Relaxed structures from a DFT study of N2 adsorbed on Mo(110) precovered with 5.3 CN per nm²

They can include metastable forms and reference structures, such as a clean host or a free molecule. Learned potentials proposed many of the starting structures, and made any amorphous part.

A slab (C6Mo64N8), relaxed in rev-vdW-DF2 with the first 32 atoms held:
78
Lattice="10.9074 0 0 -3.6358 10.2836 0 0 0 22.5" pbc="T T F"
Mo 0 0 6
Mo 2.727 0 6
Mo 5.454 0 6
Mo 8.181 0 6
Mo -0.909 2.571 6
Mo 1.818 2.571 6
Mo 4.545 2.571 6
Mo 7.272 2.571 6
Mo -1.818 5.142 6
Mo 0.909 5.142 6
Mo 3.636 5.142 6
Mo 6.363 5.142 6
Mo -2.727 7.713 6
Mo 0 7.713 6
Mo 2.727 7.713 6
Mo 5.454 7.713 6
Mo 0.909 1.285 8.226
Mo 3.636 1.285 8.226
Mo 6.363 1.285 8.226
Mo 9.089 1.285 8.226
Mo 0 3.856 8.226
Mo 2.727 3.856 8.226
Mo 5.454 3.856 8.226
Mo 8.181 3.856 8.226
Mo -0.909 6.427 8.226
Mo 1.818 6.427 8.226
Mo 4.545 6.427 8.226
Mo 7.272 6.427 8.226
Mo -1.818 8.998 8.226
Mo 0.909 8.998 8.226
Mo 3.636 8.998 8.226
Mo 6.363 8.998 8.226
Mo 2.73 0.002 10.38
Mo 4.523 2.547 10.44
Mo -0.911 2.574 10.398
Mo 0.914 5.138 10.396
Mo 6.366 5.141 10.428
Mo -2.712 7.742 10.45
Mo 2.731 7.711 10.387
Mo 4.55 10.282 10.397
Mo 10.903 0.007 10.506
Mo 1.815 2.57 10.504
Mo 7.259 2.576 10.537
Mo -1.818 5.148 10.537
Mo 0.008 7.704 10.5
Mo 1.821 10.28 10.496
Mo 3.652 5.136 10.556
Mo 5.457 7.704 10.557
Mo 3.617 1.243 12.612
Mo 9.088 1.274 12.574
Mo 0.013 3.856 12.571
Mo 5.494 3.893 12.632
Mo 1.813 6.418 12.57
Mo 7.26 6.38 12.632
Mo -1.778 9.027 12.609
Mo 0.864 9.034 12.635
Mo 3.638 9.016 12.571
Mo 0.968 1.232 12.656
Mo 6.356 1.289 12.716
Mo -0.913 6.43 12.728
Mo 2.733 3.83 12.798
Mo 4.546 6.44 12.84
Mo 6.395 9.005 12.84
Mo 8.21 3.831 12.863
N 4.042 2.897 14.005
C 9.581 2.867 14.044
C 1.423 4.774 14.037
C 3.17 7.4 14.032
N 2.128 8.139 14.036
N 7.639 0.355 14.099
N -0.282 2.135 14.056
N 5.077 2.148 14.088
C 6.892 4.763 14.121
N 0.399 5.529 14.091
N -2.148 7.363 14.126
C 7.723 8.088 14.053
C 5.054 9.927 14.051
N 5.85 5.493 14.186

A slab (C6Mo64N8), relaxed in rev-vdW-DF2 with the first 32 atoms held:
78
Lattice="10.9074 0 0 -3.6358 10.2836 0 0 0 22.5" pbc="T T F"
Mo 0 0 6
Mo 2.727 0 6
Mo 5.454 0 6
Mo 8.181 0 6
Mo -0.909 2.571 6
Mo 1.818 2.571 6
Mo 4.545 2.571 6
Mo 7.272 2.571 6
Mo -1.818 5.142 6
Mo 0.909 5.142 6
Mo 3.636 5.142 6
Mo 6.363 5.142 6
Mo -2.727 7.713 6
Mo 0 7.713 6
Mo 2.727 7.713 6
Mo 5.454 7.713 6
Mo 0.909 1.285 8.226
Mo 3.636 1.285 8.226
Mo 6.363 1.285 8.226
Mo 9.089 1.285 8.226
Mo 0 3.856 8.226
Mo 2.727 3.856 8.226
Mo 5.454 3.856 8.226
Mo 8.181 3.856 8.226
Mo -0.909 6.427 8.226
Mo 1.818 6.427 8.226
Mo 4.545 6.427 8.226
Mo 7.272 6.427 8.226
Mo -1.818 8.998 8.226
Mo 0.909 8.998 8.226
Mo 3.636 8.998 8.226
Mo 6.363 8.998 8.226
Mo 8.206 0.022 10.445
Mo -0.909 2.572 10.372
Mo 4.538 2.572 10.386
Mo 0.895 5.112 10.443
Mo 6.362 5.14 10.397
Mo -2.73 7.718 10.401
Mo 2.725 7.714 10.418
Mo -0.905 10.282 10.409
Mo 5.457 0 10.541
Mo 1.832 2.561 10.504
Mo 7.258 2.573 10.502
Mo 3.646 5.147 10.548
Mo -1.817 5.151 10.499
Mo 0.006 7.703 10.54
Mo -3.627 10.281 10.501
Mo 5.445 7.707 10.551
Mo 0.847 1.321 12.648
Mo 3.652 1.305 12.589
Mo 9.116 1.311 12.608
Mo -0.017 3.824 12.603
Mo 5.463 3.833 12.594
Mo 7.291 6.415 12.585
Mo 1.854 6.461 12.617
Mo -1.827 8.989 12.582
Mo 3.611 8.961 12.621
Mo 6.386 1.28 12.724
Mo 8.249 3.806 12.662
Mo -0.901 6.418 12.736
Mo 2.7 3.849 12.786
Mo 4.574 6.422 12.788
Mo 6.367 9.02 12.834
Mo 0.889 9.007 12.865
N 2.127 0.444 14.045
N 4.044 2.934 14.025
C 6.974 4.703 14.007
C 1.396 4.761 14.037
C -0.473 9.982 14.044
N 7.666 0.409 14.12
N 5.09 2.2 14.082
N 5.926 5.434 14.086
N 0.357 5.487 14.109
N -2.202 7.317 14.117
C 2.22 8.069 14.106
C 7.678 8.061 14.054
C 5.062 9.958 14.052
N 3.259 7.334 14.17

A slab (C6Mo64N8), relaxed in rev-vdW-DF2 with the first 32 atoms held:
78
Lattice="10.9074 0 0 -3.6358 10.2836 0 0 0 22.5" pbc="T T F"
Mo 0 0 6
Mo 2.727 0 6
Mo 5.454 0 6
Mo 8.181 0 6
Mo -0.909 2.571 6
Mo 1.818 2.571 6
Mo 4.545 2.571 6
Mo 7.272 2.571 6
Mo -1.818 5.142 6
Mo 0.909 5.142 6
Mo 3.636 5.142 6
Mo 6.363 5.142 6
Mo -2.727 7.713 6
Mo 0 7.713 6
Mo 2.727 7.713 6
Mo 5.454 7.713 6
Mo 0.909 1.285 8.226
Mo 3.636 1.285 8.226
Mo 6.363 1.285 8.226
Mo 9.089 1.285 8.226
Mo 0 3.856 8.226
Mo 2.727 3.856 8.226
Mo 5.454 3.856 8.226
Mo 8.181 3.856 8.226
Mo -0.909 6.427 8.226
Mo 1.818 6.427 8.226
Mo 4.545 6.427 8.226
Mo 7.272 6.427 8.226
Mo -1.818 8.998 8.226
Mo 0.909 8.998 8.226
Mo 3.636 8.998 8.226
Mo 6.363 8.998 8.226
Mo 2.724 0.004 10.426
Mo 8.181 0.002 10.397
Mo -0.908 2.569 10.395
Mo 4.568 2.595 10.442
Mo 0.908 5.142 10.4
Mo 6.359 5.14 10.381
Mo 2.721 7.715 10.39
Mo 8.166 7.684 10.445
Mo 1.83 2.563 10.549
Mo 7.277 2.571 10.501
Mo -1.81 5.136 10.503
Mo 3.637 5.147 10.5
Mo -0.005 7.72 10.547
Mo 5.446 7.72 10.503
Mo -3.632 10.277 10.54
Mo 5.44 0.004 10.551
Mo 3.607 1.237 12.634
Mo 9.084 1.282 12.569
Mo -0.003 3.864 12.578
Mo 5.485 3.894 12.618
Mo 8.12 3.903 12.649
Mo 1.82 6.416 12.566
Mo 4.586 6.383 12.647
Mo 7.24 6.391 12.603
Mo -1.795 9.041 12.627
Mo 3.643 8.996 12.572
Mo 6.378 8.986 12.733
Mo 6.37 1.304 12.786
Mo 2.76 3.848 12.772
Mo -0.917 6.416 12.786
Mo 0.913 8.989 12.835
Mo 0.886 1.314 12.871
C 7.678 0.36 14.034
N 5.076 2.22 14.016
C 1.447 4.774 14.033
C -2.238 7.318 14.032
N 3.33 7.292 14.048
C 2.281 8.021 14.032
C 2.203 0.371 14.121
C -0.492 2.269 14.052
N 4.045 2.97 14.093
N 9.38 3.012 14.051
N 0.397 5.488 14.094
N 7.631 8.044 14.109
N 5.066 9.889 14.085
N -0.392 9.925 14.191

A slab (C6Mo64N8), relaxed in rev-vdW-DF2 with the first 32 atoms held:
78
Lattice="10.9074 0 0 -3.6358 10.2836 0 0 0 22.5" pbc="T T F"
Mo 0 0 6
Mo 2.727 0 6
Mo 5.454 0 6
Mo 8.181 0 6
Mo -0.909 2.571 6
Mo 1.818 2.571 6
Mo 4.545 2.571 6
Mo 7.272 2.571 6
Mo -1.818 5.142 6
Mo 0.909 5.142 6
Mo 3.636 5.142 6
Mo 6.363 5.142 6
Mo -2.727 7.713 6
Mo 0 7.713 6
Mo 2.727 7.713 6
Mo 5.454 7.713 6
Mo 0.909 1.285 8.226
Mo 3.636 1.285 8.226
Mo 6.363 1.285 8.226
Mo 9.089 1.285 8.226
Mo 0 3.856 8.226
Mo 2.727 3.856 8.226
Mo 5.454 3.856 8.226
Mo 8.181 3.856 8.226
Mo -0.909 6.427 8.226
Mo 1.818 6.427 8.226
Mo 4.545 6.427 8.226
Mo 7.272 6.427 8.226
Mo -1.818 8.998 8.226
Mo 0.909 8.998 8.226
Mo 3.636 8.998 8.226
Mo 6.363 8.998 8.226
Mo 2.727 0.001 10.403
Mo 8.205 0.022 10.441
Mo -0.903 2.568 10.376
Mo 4.54 2.574 10.386
Mo 0.895 5.113 10.44
Mo 6.361 5.141 10.404
Mo 2.728 7.711 10.413
Mo 8.176 7.716 10.399
Mo 1.841 2.564 10.512
Mo 7.258 2.573 10.496
Mo -1.817 5.151 10.493
Mo 0.006 7.71 10.534
Mo -3.627 10.273 10.507
Mo 1.815 10.28 10.532
Mo 3.645 5.146 10.56
Mo 5.446 7.709 10.564
Mo 3.661 1.291 12.592
Mo 9.111 1.308 12.604
Mo -0.018 3.832 12.602
Mo 5.469 3.825 12.599
Mo 7.304 6.412 12.588
Mo 1.845 6.464 12.615
Mo -1.818 8.988 12.587
Mo 3.6 8.971 12.617
Mo 0.84 1.329 12.683
Mo 6.401 1.297 12.707
Mo 8.252 3.804 12.651
Mo -0.912 6.401 12.72
Mo 2.702 3.846 12.803
Mo 4.588 6.413 12.845
Mo 0.891 9.006 12.758
Mo 6.366 9.015 12.849
C 2.14 0.426 14.001
N 4.052 2.933 14.03
C 6.99 4.692 14.012
C 1.393 4.765 14.042
N 7.654 0.402 14.116
N 5.077 2.168 14.076
N 5.945 5.423 14.096
N 0.361 5.501 14.105
N -2.183 7.329 14.114
C 3.248 7.345 14.098
N 2.206 8.079 14.146
C 7.686 8.059 14.058
N -0.457 9.969 14.083
C 5.056 9.959 14.056

A slab (C6Mo64N8), relaxed in rev-vdW-DF2 with the first 32 atoms held:
78
Lattice="10.9074 0 0 -3.6358 10.2836 0 0 0 22.5" pbc="T T F"
Mo 0 0 6
Mo 2.727 0 6
Mo 5.454 0 6
Mo 8.181 0 6
Mo -0.909 2.571 6
Mo 1.818 2.571 6
Mo 4.545 2.571 6
Mo 7.272 2.571 6
Mo -1.818 5.142 6
Mo 0.909 5.142 6
Mo 3.636 5.142 6
Mo 6.363 5.142 6
Mo -2.727 7.713 6
Mo 0 7.713 6
Mo 2.727 7.713 6
Mo 5.454 7.713 6
Mo 0.909 1.285 8.226
Mo 3.636 1.285 8.226
Mo 6.363 1.285 8.226
Mo 9.089 1.285 8.226
Mo 0 3.856 8.226
Mo 2.727 3.856 8.226
Mo 5.454 3.856 8.226
Mo 8.181 3.856 8.226
Mo -0.909 6.427 8.226
Mo 1.818 6.427 8.226
Mo 4.545 6.427 8.226
Mo 7.272 6.427 8.226
Mo -1.818 8.998 8.226
Mo 0.909 8.998 8.226
Mo 3.636 8.998 8.226
Mo 6.363 8.998 8.226
Mo 8.175 0.006 10.408
Mo 4.559 2.563 10.405
Mo 0.901 5.145 10.387
Mo 6.386 5.171 10.448
Mo -2.719 7.703 10.387
Mo 2.704 7.688 10.437
Mo -0.927 10.257 10.437
Mo 5.462 0.002 10.548
Mo 10.896 0.009 10.509
Mo -0.892 2.604 10.451
Mo 1.835 2.566 10.513
Mo 3.645 5.128 10.51
Mo 9.086 5.131 10.458
Mo 0.009 7.722 10.468
Mo 5.439 7.723 10.514
Mo 7.27 2.562 10.569
Mo 9.076 1.223 12.607
Mo 3.676 1.323 12.587
Mo 5.414 3.818 12.598
Mo 0.059 3.892 12.611
Mo -0.91 6.407 12.633
Mo 1.795 6.369 12.588
Mo 7.293 6.481 12.606
Mo -1.85 8.955 12.584
Mo 3.673 9.045 12.603
Mo 2.679 3.89 12.684
Mo 6.443 8.944 12.706
Mo 0.89 8.975 12.717
Mo 0.902 1.283 12.765
Mo 8.211 3.897 12.811
Mo 4.547 6.43 12.764
Mo 6.401 1.291 12.877
C 2.204 0.337 13.999
C 9.514 2.959 14.026
C 6.895 4.808 14.035
C 3.219 7.322 14.012
N -0.366 2.221 14.102
C 5.008 2.237 14.099
N 3.965 2.979 14.113
N 5.849 5.521 14.087
N 2.174 8.045 14.063
C 5.165 9.841 14.08
N -0.412 9.867 14.078
N 7.758 0.289 14.179
N -0.901 6.513 14.748
N -0.88 6.581 15.864

A slab (C6Mo64N6), relaxed in rev-vdW-DF2 with the first 32 atoms held:
76
Lattice="10.9074 0 0 -3.6358 10.2836 0 0 0 22.5" pbc="T T F"
Mo 0 0 6
Mo 2.727 0 6
Mo 5.454 0 6
Mo 8.181 0 6
Mo -0.909 2.571 6
Mo 1.818 2.571 6
Mo 4.545 2.571 6
Mo 7.272 2.571 6
Mo -1.818 5.142 6
Mo 0.909 5.142 6
Mo 3.636 5.142 6
Mo 6.363 5.142 6
Mo -2.727 7.713 6
Mo 0 7.713 6
Mo 2.727 7.713 6
Mo 5.454 7.713 6
Mo 0.909 1.285 8.226
Mo 3.636 1.285 8.226
Mo 6.363 1.285 8.226
Mo 9.089 1.285 8.226
Mo 0 3.856 8.226
Mo 2.727 3.856 8.226
Mo 5.454 3.856 8.226
Mo 8.181 3.856 8.226
Mo -0.909 6.427 8.226
Mo 1.818 6.427 8.226
Mo 4.545 6.427 8.226
Mo 7.272 6.427 8.226
Mo -1.818 8.998 8.226
Mo 0.909 8.998 8.226
Mo 3.636 8.998 8.226
Mo 6.363 8.998 8.226
Mo 2.754 0.023 10.447
Mo 8.207 0.023 10.447
Mo 4.542 2.571 10.374
Mo 9.995 2.57 10.374
Mo 0.887 5.112 10.44
Mo 6.341 5.112 10.44
Mo -2.729 7.717 10.417
Mo 2.725 7.717 10.417
Mo 1.818 2.567 10.475
Mo 7.272 2.567 10.475
Mo -1.817 5.157 10.51
Mo 3.637 5.157 10.51
Mo -3.626 10.276 10.509
Mo 1.828 10.276 10.509
Mo 0.002 7.706 10.562
Mo 5.455 7.706 10.563
Mo 0.857 1.308 12.642
Mo 3.655 1.328 12.595
Mo 6.311 1.308 12.642
Mo 9.108 1.329 12.595
Mo -0.003 3.813 12.591
Mo 5.451 3.814 12.591
Mo 1.872 6.459 12.603
Mo 7.326 6.458 12.604
Mo -1.858 8.947 12.603
Mo 3.596 8.947 12.604
Mo 2.78 3.814 12.662
Mo 8.234 3.814 12.662
Mo -0.882 6.403 12.785
Mo 4.572 6.403 12.785
Mo 0.889 9.035 12.88
Mo 6.342 9.035 12.88
N 2.131 0.469 14.05
N 7.585 0.47 14.05
C 1.497 4.689 13.996
C 6.95 4.689 13.996
C -0.47 10.009 14.037
C 4.984 10.009 14.037
N 0.451 5.42 14.075
N 5.905 5.42 14.075
C 2.215 8.068 14.107
C 7.669 8.068 14.107
N -2.205 7.323 14.17
N 3.248 7.322 14.17
